Relaxed structures: amorphous B45Al32Y23 oxide

A learned potential made each cell by melting and quenching, and DFT then relaxed it at 0 K.

A cell of the glass, with its volume free (Al13B18O60Y9), relaxed in r2SCAN+rVV10:
100
Lattice="10.5032 0 0 0 10.5032 0 0 0 10.5032" pbc="T T T"
O 1.553 8.735 0.214
O 5.986 9.147 0.198
B 5.079 10.079 0.632
B 4.803 6.42 0.693
B 8.644 4.811 0.776
Y 2.127 0.327 0.915
B 0.521 3.775 0.864
O 3.659 7.106 0.961
O 8.716 1.264 1.143
O 5.502 2.352 1.133
O 9.63 3.767 1.234
Al 2.137 7.686 1.504
O 5.481 5.728 1.618
Y 7.65 9.841 1.591
O 8.568 5.791 1.709
O 1.417 3.614 1.821
O 5.466 0.104 1.86
B 4.949 1.485 2.109
O 1.039 6.444 2.142
O 3.511 1.466 2.281
Al 8.728 2.549 2.289
O 9.253 8.31 2.36
O 2.277 9.221 2.529
Al 9.91 6.452 2.728
O 7.3 3.307 2.919
O 6.929 8.207 3.077
B 8.222 7.932 3.173
Al 1.662 4.611 3.259
Y 6.499 5.696 3.36
O 7.91 0.395 3.616
O 5.402 1.735 3.568
O 9.761 1.919 3.639
B 6.286 2.948 3.885
O 10.405 4.973 3.882
O 2.885 5.594 3.942
B 2.342 9.488 3.889
Al 3.439 1.719 4.069
O 8.671 6.925 4.072
B 9.03 0.866 4.157
O 5.43 4.006 4.211
O 2.226 0.323 4.305
O 2.283 3.121 4.251
O 2.489 8.471 4.743
Al 3.256 6.956 4.937
B 9.801 4.445 5.032
O 5.015 6.557 5.03
O 8.407 4.377 5.147
O 6.984 2.5 5.221
Y 6.24 0.292 5.281
O 9.556 0.416 5.383
Y 0.882 1.856 5.417
Y 3.826 4.235 5.727
Al 8.383 7.445 5.748
O 7.991 9.177 5.756
O 3.857 1.847 5.891
B 7.7 3.437 5.91
O 0.021 3.865 6.003
O 4.737 9.453 6.016
O 7.126 6.423 6.238
B 5.671 6.345 6.309
B 8.979 9.992 6.285
O 2.75 6.197 6.431
O 9.915 7.289 6.512
O 5.415 5.059 6.982
B 4.863 8.68 7.098
O 7.773 3.367 7.304
O 5.247 7.382 7.272
O 6.398 0.8 7.383
O 0.47 1.876 7.47
O 9.341 10.009 7.548
B 2.494 5.882 7.728
B 9.909 6.87 7.803
Y 4.156 0.788 8.015
O 2.536 4.49 7.966
O 9.385 5.689 8.17
Y 9.89 3.576 8.286
O 1.888 9.893 8.264
Al 7.105 2.001 8.408
O 4.706 9.215 8.368
Y 6.992 5.603 8.486
Al 1.07 0.857 8.684
O 2.186 6.792 8.662
O 10.255 7.836 8.8
O 7.461 7.883 8.757
Al 8.838 8.943 8.848
Al 1.504 8.344 9.024
O 2.503 1.839 9.196
O 8.629 1.831 9.265
O 5.625 2.489 9.251
Al 5.771 8.135 9.276
Al 2.56 3.592 9.478
O 5.395 6.54 9.898
O 0.853 3.919 10.048
O 8.044 4.569 10.136
O 0.185 0.947 10.22
O 8.709 10.036 10.155
B 9.198 0.928 10.294
O 4.035 0.05 10.442
O 3.98 3.757 10.424
B 5.024 2.896 10.482

A cell of the glass, with its volume free (Al13B18O60Y9), relaxed in r2SCAN+rVV10:
100
Lattice="10.5324 0 0 0 10.5324 0 0 0 10.5324" pbc="T T T"
O 5.099 6.631 0.098
Al 10.522 8.329 0.054
O 9.307 6.487 0.16
B 5.595 5.328 0.388
O 7.041 5.369 0.357
O 2.502 5.872 0.442
Y 1.135 4.013 0.631
O 3.381 8.418 0.72
Al 0.966 0.365 0.95
O 6.218 2.542 0.963
O 9.543 3.867 0.978
O 3.213 2.789 1.133
Al 8.48 5.232 1.345
O 6.919 8.116 1.403
O 2.628 0.487 1.52
Y 8.416 1.977 1.562
B 6.267 3.672 1.702
O 5.248 4.649 1.705
B 2.287 6.257 1.761
O 10.356 8.43 1.818
B 3.131 1.684 1.97
O 10.167 0.276 2.127
O 0.969 6.022 2.108
O 7.42 3.94 2.443
B 9.782 9.491 2.421
Y 4.756 8.301 2.506
O 3.266 6.39 2.679
O 1.228 3.334 2.808
O 8.771 6.328 2.777
Al 7.773 7.849 2.881
O 5.526 10.318 2.923
Y 3.565 4.2 3.188
O 3.552 1.897 3.252
O 8.785 9.303 3.341
Al 10.424 6.386 3.423
O 7.298 1.315 3.543
B 0.116 3.51 3.558
B 6.109 0.621 3.741
O 9.583 2.656 3.729
O 6.49 7.669 3.995
O 0.022 4.755 4.283
O 3.067 9.868 4.342
O 5.385 3.743 4.441
Al 3.628 0.938 4.73
Y 7.544 3.483 4.671
O 0.101 7.475 4.711
Y 9.164 0.55 4.891
O 4.214 7.89 4.873
O 5.425 0.89 5.061
B 5.046 4.777 5.293
B 3.564 9.012 5.272
O 0.656 0.864 5.427
O 3.7 5.004 5.382
Al 5.805 7.433 5.615
O 6.065 5.6 5.75
B 1.37 1.889 5.874
O 2.773 1.968 5.894
B 0.12 8.185 5.853
O 7.828 1.869 6.128
Al 10.376 4.518 6.072
O 9.5 9.011 6.12
O 7.344 9.812 6.096
O 8.655 4.667 6.205
B 8.154 8.726 6.244
O 0.789 3.07 6.348
O 7.621 7.478 6.375
Al 6.519 0.789 6.511
O 3.58 9.438 6.6
O 1.099 8.213 6.761
O 0.871 5.487 7.027
Al 7.678 5.823 7.071
Y 2.732 4.185 7.212
O 5.291 7.943 7.306
B 4.171 8.645 7.569
O 4.89 3.639 7.756
Al 1.468 6.908 7.812
O 5.757 0.837 8.116
O 6.449 5.493 8.279
O 2.955 6.216 8.429
O 8.85 6.308 8.36
B 5.499 4.578 8.548
O 3.589 8.645 8.835
O 2.134 3.188 9.151
O 6.942 9.637 9.244
B 5.849 10.494 9.186
O 2.725 0.921 9.322
O 0.424 7.108 9.274
B 9.682 6.5 9.367
B 1.82 1.907 9.559
Y 4.554 2.288 9.788
O 5.075 4.437 9.873
Y 7.097 7.383 9.912
O 9.01 8.943 9.888
B 8.177 10.025 9.877
Al 3.508 7.061 9.984
O 4.928 0.038 10.178
Al 3.127 9.83 10.185
O 8.35 0.695 10.386
O 1.208 9.58 10.365
O 0.768 1.806 10.47

A cell of the glass, with its volume free (Al13B18O60Y9), relaxed in r2SCAN+rVV10:
100
Lattice="10.4637 0 0 0 10.4637 0 0 0 10.4637" pbc="T T T"
O 6.62 3.022 0.104
B 4.792 4.436 0.246
O 9.07 8.89 0.213
B 10.199 9.747 0.234
B 4.458 10.248 0.589
Y 0.629 2.752 0.746
O 8.081 4.778 0.698
O 1.36 5.032 0.652
Al 5.248 2.145 0.815
O 6.46 7.746 0.816
O 8.719 2.267 0.862
B 7.698 3.41 0.979
O 10.416 0.336 1.054
O 3.831 0.991 1.151
O 4.193 7.285 1.399
Al 7.875 8.622 1.459
O 5.021 4.597 1.593
B 1.538 5.945 1.732
B 5.348 8.075 1.718
O 5.05 9.534 1.671
O 0.679 6.939 1.871
B 2.916 1.284 2.167
O 2.512 2.574 2.206
O 7.44 3.359 2.426
O 7.444 10.059 2.37
Y 7.209 5.671 2.516
O 8.54 7.382 2.537
O 2.572 5.678 2.56
O 5.477 2.121 2.674
O 10.333 2.931 2.777
Y 9.219 0.878 2.858
O 2.484 0.319 3.003
Al 3.637 7.061 3.075
Al 10.173 7.689 3.074
O 5.685 7.844 3.126
B 6.646 2.579 3.239
Y 3.817 3.925 3.395
O 10.187 9.398 3.354
O 2.811 8.496 3.512
Al 6.029 9.656 3.464
B 3.244 9.759 3.563
Al 10.152 4.054 4.061
O 8.604 4.882 4.24
O 4.43 10.16 4.208
O 5.967 4.681 4.439
O 7.133 2.38 4.507
O 4.116 6.043 4.454
O 0.878 5.231 4.552
O 0.237 7.497 4.805
B 5.383 5.85 4.938
O 7.079 9.865 4.898
O 9.986 0.718 5.01
Al 0.215 9.48 5.04
O 3.735 2.708 5.297
Al 7.46 4.004 5.285
B 0.821 6.34 5.333
O 10.248 3.056 5.519
O 1.898 9.964 5.578
O 6.13 6.628 5.717
B 9.868 1.772 5.844
B 6.886 9.633 6.189
Y 3.831 0.577 6.262
B 3.166 3.285 6.418
O 1.269 6.298 6.638
O 5.609 9.348 6.698
O 3.455 4.536 6.867
O 0.217 9.156 6.919
B 1.508 9.617 6.867
O 7.83 4.162 6.983
Al 5.655 7.608 7.041
O 9.338 1.696 7.08
O 7.96 9.614 7.115
O 2.397 2.418 7.179
Al 2.802 6.041 7.452
O 4.031 7.261 7.545
Y 10.092 4.085 7.562
Al 8.097 0.768 7.834
O 2.435 9.87 7.811
O 6.444 1.256 7.97
O 4.205 1.364 8.427
O 6.667 7.254 8.443
O 9.358 6.017 8.474
Y 9.271 8.125 8.468
B 5.462 1.056 8.866
Al 2.89 2.554 8.951
Y 7.363 5.097 8.998
O 1.601 3.942 9.114
O 2.467 6.153 9.25
O 9.436 3.071 9.34
O 8.637 0.766 9.463
Al 2.142 10.193 9.515
Y 4.631 7.382 9.724
O 0.625 9.319 9.725
O 1.858 1.424 9.832
B 1.825 5.107 9.816
O 5.222 5.296 9.751
B 8.853 1.989 9.961
O 5.587 0.593 10.215
O 3.63 9.493 10.187
O 4.057 3.274 10.296

A cell of the glass, with its volume free (Al12B18O60Y10), relaxed in r2SCAN+rVV10:
100
Lattice="10.679 0 0 0 10.679 0 0 0 10.679" pbc="T T T"
O 3.403 1.621 0.133
O 9.971 3.09 0.296
Al 2.216 0.429 0.525
O 7.79 10.294 0.639
O 0.793 1.43 0.783
B 6.199 4.117 0.882
O 7.308 4.886 0.973
B 7.176 0.684 1.246
O 5.788 0.852 1.164
O 8.464 7.322 1.274
Al 3.381 4.63 1.559
O 5.97 8.322 1.553
Al 7.654 8.898 1.643
O 5.146 4.212 1.862
O 2.523 10.273 2.038
O 3.449 6.299 2.073
O 7.752 1.532 2.152
Y 9.961 2.115 2.371
O 2.409 3.547 2.414
Al 8.393 5.835 2.473
B 2.551 7.132 2.675
O 9.034 4.215 2.828
O 1.262 6.959 2.913
O 9.932 0.076 3.246
O 6.816 6.108 3.243
O 3.182 8.304 3.209
B 2.417 9.574 3.166
O 8.114 9.167 3.253
B 2.288 2.616 3.385
Y 5.817 1.354 3.511
Al 5.803 4.733 3.497
Y 5.345 7.743 3.615
O 1.109 2.122 3.77
O 9.419 6.648 3.828
B 9.209 9.764 3.793
O 3.509 2.194 4.026
O 5.325 9.93 3.961
O 6.614 3.357 4.136
Al 8.358 3.608 4.317
O 1.668 9.762 4.285
O 4.55 5.521 4.394
O 9.256 2.267 4.812
Y 0.743 7.8 4.826
B 6.316 9.762 4.933
B 9.218 6.206 5.072
O 9.7 9.323 5.052
O 7.069 0.19 5.221
Y 0.122 0.767 5.289
B 3.657 1.682 5.345
O 8.412 5.084 5.35
O 6.529 8.499 5.422
O 2.501 5.518 5.572
B 3.888 5.492 5.581
O 4.913 1.667 5.77
O 2.533 1.202 6.014
O 9.814 6.806 6.159
B 2.535 0.034 6.818
O 4.51 5.591 6.777
Y 8.386 8.903 6.849
B 2.108 5.877 6.877
Y 6.787 1.433 7.039
Al 8.006 4.987 7.049
O 1.799 7.218 7.018
O 9.094 0.456 7.132
O 3.593 9.977 7.128
O 6.727 3.792 7.214
O 1.231 10.361 7.196
O 7.548 6.675 7.645
Al 5.23 4.444 7.887
O 1.822 4.985 7.861
O 6.759 9.882 7.936
O 9.346 4.584 8.023
B 9.147 1.032 8.407
Y 10.6 6.42 8.438
O 10.098 8.586 8.388
O 4.076 3.357 8.516
O 8.167 1.923 8.738
Y 2.995 8.567 8.653
B 6.854 6.521 8.794
Al 0.368 10.031 8.759
B 5.803 10.22 8.816
O 5.551 0.882 8.968
Al 2.508 3.796 9.062
O 6.001 5.541 9.07
O 10.11 0.692 9.284
O 1.165 2.855 9.505
O 5.053 9.268 9.513
Y 8.36 3.802 9.836
O 1.721 6.901 9.8
O 7.1 7.391 9.948
O 1.799 9.941 9.853
O 9.11 6.084 10.059
B 2.841 6.327 10.248
O 4.001 7.098 10.214
Al 5.047 1.712 10.436
B 0.428 2.412 10.549
O 2.928 4.931 10.522
O 6.08 3.198 10.565
Al 5.441 7.99 10.637
B 8.28 6.898 10.66

A cell of the glass, with its volume free (Al13B18O60Y9), relaxed in r2SCAN+rVV10:
100
Lattice="10.6268 0 0 0 10.6268 0 0 0 10.6268" pbc="T T T"
B 4.568 1.056 0.024
O 9.283 0.671 0.139
B 3.04 6.715 0.239
B 10.18 1.626 0.358
Y 10.357 5.124 0.458
O 4.242 7.331 0.517
O 8.351 3.917 0.924
O 3.972 0.489 1.089
O 2.018 6.604 1.141
Al 7.373 8.85 1.142
Y 7.464 1.775 1.175
Al 2.209 0.657 1.285
O 9.144 8.43 1.274
O 2.292 2.595 1.356
O 0.217 1.639 1.627
B 1.019 2.788 1.748
B 8.006 4.883 1.805
O 7.158 10.383 1.969
O 5.659 2.867 2.134
O 8.956 5.811 2.118
O 1.853 9.425 2.211
O 0.519 3.964 2.271
B 5.614 4.2 2.276
O 6.745 5.031 2.34
Al 1.736 7.663 2.477
O 7.075 7.783 2.522
O 4.458 4.86 2.596
Al 8.886 7.475 2.813
O 2.313 0.822 3.153
Y 3.599 2.839 3.213
O 0.178 7.299 3.201
O 8.016 1.668 3.429
Y 5.453 6.744 3.416
B 2.271 10.127 3.356
O 3.054 7.351 3.572
Al 7.593 10.554 3.645
Al 0.255 3.995 4.073
O 9.156 9.761 4.124
B 3.456 8.343 4.44
O 9.205 3.497 4.457
O 2.753 9.556 4.509
B 8.511 2.293 4.551
O 1.685 3.152 4.571
B 0.223 6.894 4.572
O 8.533 7.227 4.595
O 0.018 5.553 4.833
O 4.11 1.657 4.987
O 4.662 8.175 4.979
O 6.733 9.789 4.955
O 6.214 5.693 5.249
O 0.299 0.322 5.3
O 4.789 3.874 5.268
B 9.818 10.252 5.263
O 0.569 7.786 5.5
Al 7.99 8.65 5.509
O 8.289 1.723 5.742
Y 2.013 1.393 5.867
B 4.373 2.691 5.859
B 5.146 5.109 5.898
Y 8.445 5.346 5.87
O 9.043 9.91 6.44
Y 5.275 9.228 6.84
O 4.427 5.644 6.898
O 7.081 7.993 6.917
Al 7.98 0.639 7.085
O 4.034 2.564 7.142
O 3.102 8.273 7.083
Al 0.381 7.421 7.203
O 7.274 3.902 7.299
O 9.377 6.793 7.322
O 6.291 0.395 7.465
O 9.62 3.762 7.545
B 2.243 9.213 7.569
O 2.779 10.491 7.622
B 8.374 3.18 7.693
O 1.621 6.255 7.676
Al 3.475 6.706 7.907
O 1.309 2.018 7.959
O 0.97 8.939 8.001
O 8.201 1.951 8.316
Al 8.107 7.58 8.285
Y 5.741 2.327 8.466
Al 0.299 3.249 8.611
O 4.808 7.699 8.801
Al 2.308 0.971 8.948
B 1.336 6.003 9.079
O 8.649 8.957 9.116
O 7.544 6.169 9.279
O 1.035 4.64 9.355
B 6.719 5.211 9.423
O 3.823 1.557 9.576
O 2.795 6.267 9.59
O 5.916 4.3 9.73
O 0.338 6.858 9.722
B 5.119 7.861 10.128
O 10.402 2.767 10.245
Y 10.355 9.2 10.181
O 1.503 0.206 10.321
O 5.911 1.256 10.442
O 6.22 8.502 10.527

A cell of the glass, with its volume free (Al13B18O60Y9), relaxed in r2SCAN+rVV10:
100
Lattice="10.418 0 0 0 10.418 0 0 0 10.418" pbc="T T T"
O 6.441 0.617 0.137
O 0.978 2.031 0.147
O 7.091 4.738 0.094
O 4.159 5.172 0.217
O 3.558 1.091 0.401
Al 5.16 1.772 0.364
B 10.285 4.33 0.422
O 1.131 4.831 0.524
B 8.184 7.905 0.468
O 3.102 7.853 0.819
O 8.879 9.038 0.874
B 0.067 2.151 1.162
O 9.959 3.417 1.491
B 4.375 4.882 1.504
O 1.293 9.363 1.478
O 9.877 1.012 1.642
Al 7.11 5.574 1.581
O 7.725 7.255 1.667
B 2.334 8.488 1.693
O 5.636 2.356 1.926
Y 7.704 1.527 1.973
O 3.504 3.915 2.108
O 5.462 5.361 2.257
Al 8.455 8.741 2.586
Y 1.408 4.52 2.872
O 7.787 4.874 3.037
O 2.609 8.426 3.048
O 7.335 9.989 3.042
Al 4.402 2.696 3.09
O 0.06 6.251 3.103
O 1.262 2.154 3.274
Y 1.101 10.218 3.531
O 8.153 2.605 3.834
O 2.893 6.134 3.829
O 9.632 8.931 3.844
O 3.718 1.266 3.876
Al 6.282 4.901 4.041
B 3.075 7.473 3.959
B 8.449 3.949 4.092
B 9.917 5.788 4.208
O 5.19 3.575 4.379
O 9.844 4.352 4.355
B 1.698 2.303 4.567
Al 6.999 9.916 4.79
O 2.207 3.538 4.931
O 5.558 6.181 4.93
O 5.744 0.714 4.952
B 4.427 1.039 5.026
O 3.612 8.123 5.062
O 6.696 8.258 5.199
O 7.66 4.418 5.305
O 9.549 6.471 5.342
O 1.274 8.644 5.317
O 1.485 1.196 5.406
Al 10.024 8.163 5.406
O 8.158 0.461 5.676
Y 3.688 4.958 5.716
B 6.014 7.216 5.696
Y 7.021 2.4 5.915
B 2.531 8.345 6.02
O 3.927 1.309 6.289
O 2.449 6.822 6.568
O 9.327 8.929 6.814
Al 2.322 0.577 6.927
Al 9.294 0.34 6.99
O 9.332 2.274 7.047
O 5.058 3.718 7.018
Y 9.415 4.706 7.037
O 2.773 9.303 7.017
O 5.743 6.971 7.073
B 0.196 2.227 7.603
O 0.594 0.85 7.729
O 6.323 1.441 7.805
Al 4.714 2.158 7.798
B 2.476 6.353 7.821
O 0.882 3.331 7.907
O 10.386 6.37 7.888
B 5.738 8.056 8.024
O 6.724 8.939 7.981
O 3.098 5.176 8.085
O 7.65 4.282 8.267
Al 8.458 8.656 8.393
O 3.072 1.43 8.48
B 0.502 7.315 8.635
O 8.694 0.066 8.727
Y 5.57 5.045 8.804
O 1.94 7.18 8.855
O 4.737 7.888 8.941
O 10.289 8.39 9.118
Al 7.351 1.149 9.174
O 4.828 2.94 9.476
O 2.406 9.873 9.539
Al 3.187 8.288 9.578
B 3.028 0.652 9.669
Y 2.492 3.629 9.704
B 8.063 3.978 9.664
O 7.934 7.48 9.664
O 9.419 4.568 9.85
O 8.051 2.559 10.002
Y 0.199 10.253 10.213
